Relaxed structures: P63/mmc Mg(0001) on Fm-3m K2O(111)

19 cells of Mg(0001) on 9 of K2O(111), with [8-1-70] along [10-1]; the film is strained by −1.9% and −1.9% in the plane and +1.0% along its normal. The learned potential PET-MAD placed the film on the substrate, for up to three pairs of terminations. DFT then relaxed up to 6 Å on each side of the interface, with the rest of the substrate held and the rest of the film rigid, and the same atoms of each slab alone.

The interface (K90Mg95O45), relaxed in r2SCAN+rVV10:
230
Lattice="13.4311 0 0 -6.7156 11.6317 0 0 0 44.8" pbc="T T F"
K 2.24 1.284 6.99
K 6.717 1.284 6.99
K 11.194 1.284 6.99
K 0.002 5.161 6.99
K 4.479 5.161 6.99
K 8.956 5.161 6.99
K -2.237 9.038 6.99
K 2.24 9.038 6.99
K 6.717 9.038 6.99
O 0 2.579 8.037
O 4.477 2.579 8.037
O 8.954 2.579 8.037
O -2.238 6.456 8.037
O 2.239 6.456 8.037
O 6.716 6.456 8.037
O -4.477 10.333 8.037
O 0 10.333 8.037
O 4.478 10.333 8.037
K -2.235 3.873 8.944
K 2.242 3.873 8.944
K 6.719 3.873 8.944
K -4.474 7.75 8.944
K 0.003 7.75 8.944
K 4.48 7.75 8.944
K -6.713 11.627 8.944
K -2.235 11.627 8.944
K 2.242 11.627 8.944
K -0.002 2.581 10.769
K 4.475 2.581 10.769
K 8.952 2.581 10.769
K -2.241 6.459 10.769
K 2.236 6.459 10.769
K 6.713 6.459 10.769
K -4.479 10.336 10.769
K -0.002 10.336 10.769
K 4.475 10.336 10.769
O -2.236 3.875 11.683
O 2.241 3.875 11.683
O 6.718 3.875 11.683
O -4.474 7.752 11.683
O 0.003 7.752 11.683
O 4.48 7.752 11.683
O -6.713 11.629 11.683
O -2.236 11.629 11.683
O 2.241 11.629 11.683
K 2.239 1.292 12.579
K 6.716 1.292 12.579
K 11.193 1.292 12.579
K 0 5.17 12.579
K 4.477 5.17 12.579
K 8.954 5.17 12.579
K -2.239 9.047 12.579
K 2.239 9.047 12.579
K 6.716 9.047 12.579
K 0 0 14.406
K 4.477 0 14.406
K 8.954 0 14.406
K -2.239 3.877 14.406
K 2.239 3.877 14.406
K 6.716 3.877 14.406
K -4.477 7.754 14.406
K 0 7.754 14.406
K 4.477 7.754 14.406
O 2.239 1.292 15.32
O 6.716 1.292 15.32
O 11.193 1.292 15.32
O 0 5.17 15.32
O 4.477 5.17 15.32
O 8.954 5.17 15.32
O -2.239 9.047 15.32
O 2.239 9.047 15.32
O 6.716 9.047 15.32
K 0 2.585 16.234
K 4.477 2.585 16.234
K 8.954 2.585 16.234
K -2.239 6.462 16.234
K 2.239 6.462 16.234
K 6.716 6.462 16.234
K -4.477 10.339 16.234
K 0 10.339 16.234
K 4.477 10.339 16.234
K 2.239 1.292 18.062
K 6.716 1.292 18.062
K 11.193 1.292 18.062
K 0 5.17 18.062
K 4.477 5.17 18.062
K 8.954 5.17 18.062
K -2.239 9.047 18.062
K 2.239 9.047 18.062
K 6.716 9.047 18.062
O -0.001 2.586 18.944
O 4.477 2.584 18.942
O 8.954 2.586 18.945
O -2.237 6.463 18.941
O 2.239 6.464 18.942
O 6.714 6.462 18.942
O -4.476 10.339 18.941
O 0.003 10.342 18.944
O 4.477 10.343 18.943
K 0.004 0.006 19.88
K 8.955 0.005 19.885
K -2.237 3.877 19.882
K 2.235 3.878 19.878
K 6.715 3.878 19.881
K 0.001 7.76 19.879
K 4.479 7.758 19.88
K 8.951 7.753 19.875
K -2.236 11.628 19.88
K -0.004 2.589 21.75
K 4.478 2.583 21.732
K 8.956 2.592 21.745
K -2.236 6.471 21.731
K 2.242 6.466 21.734
K 6.716 6.461 21.74
K -4.477 10.339 21.734
K 0.009 10.347 21.748
K 4.482 10.346 21.737
O 0.003 0.004 22.536
O -2.239 3.89 22.542
O 2.239 3.879 22.531
O 6.715 3.876 22.54
O -4.476 7.757 22.528
O 0.006 7.761 22.534
O 4.483 7.757 22.534
O -2.237 11.63 22.535
O 8.962 0.006 22.552
K 2.247 1.292 23.667
K 6.715 1.304 23.685
K 11.195 1.287 23.688
K 0.001 5.182 23.67
K 4.477 5.168 23.668
K 8.966 5.179 23.676
K 2.25 9.045 23.678
K 6.722 9.048 23.672
K -2.234 9.053 23.668
Mg 2.401 11.472 27.229
Mg 0.981 0.443 27.306
Mg 3.471 2.291 27.321
Mg 8.766 2.897 27.291
Mg 0.639 3.506 27.302
Mg 5.948 4.121 27.276
Mg -2.189 4.73 27.264
Mg 3.103 5.348 27.331
Mg 0.282 6.581 27.317
Mg 5.581 7.184 27.28
Mg -2.548 7.786 27.337
Mg 8.071 9.02 27.332
Mg -0.068 9.634 27.292
Mg 5.227 10.25 27.301
Mg -2.898 10.867 27.278
Mg 6.288 1.06 27.396
Mg 11.596 1.677 27.393
Mg 8.407 5.968 27.364
Mg 2.762 8.404 27.373
Mg 6.288 8.831 29.95
Mg -1.837 9.448 29.948
Mg 12.658 0.257 29.967
Mg 4.52 0.871 29.967
Mg 9.816 1.483 29.956
Mg 1.695 2.099 29.954
Mg 7 2.719 29.96
Mg -1.13 3.328 29.961
Mg 4.174 3.933 29.954
Mg 9.478 4.543 29.951
Mg 1.344 5.159 29.957
Mg 6.641 5.772 29.956
Mg -1.486 6.38 29.956
Mg 3.821 6.995 29.965
Mg -4.311 7.61 29.971
Mg 0.984 8.219 29.963
Mg 3.464 10.065 29.952
Mg -4.662 10.67 29.955
Mg 0.644 11.275 29.957
Mg 0.978 0.452 32.573
Mg 6.279 1.064 32.573
Mg 11.581 1.676 32.573
Mg 3.452 2.288 32.573
Mg 8.753 2.9 32.573
Mg 0.624 3.513 32.573
Mg 5.926 4.125 32.573
Mg -2.204 4.737 32.573
Mg 3.098 5.349 32.573
Mg 8.4 5.961 32.573
Mg 0.271 6.574 32.573
Mg 5.572 7.186 32.573
Mg -2.557 7.798 32.573
Mg 2.745 8.41 32.573
Mg 8.046 9.022 32.573
Mg -0.083 9.635 32.573
Mg 5.219 10.247 32.573
Mg -2.91 10.859 32.573
Mg 2.391 11.471 32.573
Mg 12.642 0.244 35.19
Mg 4.513 0.856 35.19
Mg 9.815 1.468 35.19
Mg 1.685 2.08 35.19
Mg 6.987 2.692 35.19
Mg -1.142 3.305 35.19
Mg 4.16 3.917 35.19
Mg 9.461 4.529 35.19
Mg 1.332 5.141 35.19
Mg 6.634 5.753 35.19
Mg -1.496 6.366 35.19
Mg 3.806 6.978 35.19
Mg -4.323 7.59 35.19
Mg 0.979 8.202 35.19
Mg 6.28 8.814 35.19
Mg -1.849 9.427 35.19
Mg 3.453 10.039 35.19
Mg -4.677 10.651 35.19
Mg 0.625 11.263 35.19
Mg 0.978 0.452 37.83
Mg 6.28 1.064 37.83
Mg 11.582 1.677 37.83
Mg 3.453 2.289 37.83
Mg 8.754 2.901 37.83
Mg 0.625 3.513 37.83
Mg 5.927 4.125 37.83
Mg -2.203 4.737 37.83
Mg 3.099 5.35 37.83
Mg 8.401 5.962 37.83
Mg 0.271 6.574 37.83
Mg 5.573 7.186 37.83
Mg -2.556 7.798 37.83
Mg 2.746 8.411 37.83
Mg 8.047 9.023 37.83
Mg -0.082 9.635 37.83
Mg 5.22 10.247 37.83
Mg -2.91 10.859 37.83
Mg 2.392 11.472 37.83

The strained slab of P63/mmc Mg(0001) alone (Mg95), relaxed in r2SCAN+rVV10:
95
Lattice="13.4311 0 0 -6.7156 11.6317 0 0 0 24" pbc="T T F"
Mg 0.992 0.461 6.747
Mg 6.293 1.073 6.748
Mg 11.594 1.685 6.747
Mg 3.466 2.297 6.748
Mg 8.767 2.909 6.748
Mg 0.637 3.521 6.748
Mg 5.938 4.134 6.748
Mg -2.191 4.746 6.749
Mg 3.111 5.358 6.747
Mg 8.412 5.971 6.747
Mg 0.283 6.582 6.749
Mg 5.585 7.195 6.75
Mg -2.544 7.807 6.749
Mg 2.759 8.419 6.748
Mg -0.068 9.643 6.746
Mg 5.232 10.256 6.749
Mg -2.896 10.868 6.745
Mg 2.405 11.481 6.745
Mg 8.059 9.033 6.755
Mg 12.656 0.251 9.388
Mg 4.525 0.863 9.387
Mg 9.826 1.475 9.386
Mg 1.697 2.088 9.388
Mg 6.999 2.7 9.387
Mg -1.132 3.312 9.387
Mg 4.171 3.923 9.386
Mg 9.473 4.537 9.387
Mg 1.344 5.149 9.388
Mg 6.645 5.76 9.387
Mg -1.483 6.373 9.388
Mg 3.819 6.985 9.387
Mg -4.309 7.596 9.389
Mg 0.991 8.208 9.387
Mg 6.293 8.822 9.39
Mg -1.835 9.434 9.386
Mg 3.465 10.047 9.387
Mg -4.662 10.655 9.384
Mg 0.638 11.27 9.386
Mg 0.99 0.457 11.998
Mg 6.292 1.069 11.998
Mg 11.593 1.682 11.998
Mg 3.464 2.294 11.998
Mg 8.766 2.906 11.998
Mg 0.636 3.518 11.998
Mg 5.938 4.13 11.998
Mg -2.191 4.743 11.998
Mg 3.111 5.355 11.998
Mg 8.412 5.967 11.998
Mg 0.283 6.579 11.998
Mg 5.585 7.191 11.998
Mg -2.545 7.804 11.998
Mg 2.757 8.416 11.998
Mg 8.059 9.028 11.998
Mg -0.071 9.64 11.998
Mg 5.231 10.252 11.998
Mg -2.898 10.865 11.998
Mg 2.404 11.477 11.998
Mg 12.655 0.249 14.615
Mg 4.525 0.862 14.615
Mg 9.827 1.474 14.615
Mg 1.698 2.086 14.615
Mg 6.999 2.698 14.615
Mg -1.13 3.31 14.615
Mg 4.172 3.922 14.615
Mg 9.474 4.535 14.615
Mg 1.344 5.147 14.615
Mg 6.646 5.759 14.615
Mg -1.483 6.371 14.615
Mg 3.818 6.984 14.615
Mg -4.311 7.596 14.615
Mg 0.991 8.208 14.615
Mg 6.293 8.82 14.615
Mg -1.837 9.432 14.615
Mg 3.465 10.044 14.615
Mg -4.664 10.657 14.615
Mg 0.637 11.269 14.615
Mg 0.991 0.458 17.255
Mg 6.292 1.07 17.255
Mg 11.594 1.682 17.255
Mg 3.465 2.294 17.255
Mg 8.767 2.906 17.255
Mg 0.637 3.519 17.255
Mg 5.939 4.131 17.255
Mg -2.19 4.743 17.255
Mg 3.111 5.355 17.255
Mg 8.413 5.967 17.255
Mg 0.284 6.58 17.255
Mg 5.585 7.192 17.255
Mg -2.544 7.804 17.255
Mg 2.758 8.416 17.255
Mg 8.06 9.028 17.255
Mg -0.07 9.641 17.255
Mg 5.232 10.253 17.255
Mg -2.897 10.865 17.255
Mg 2.404 11.477 17.255
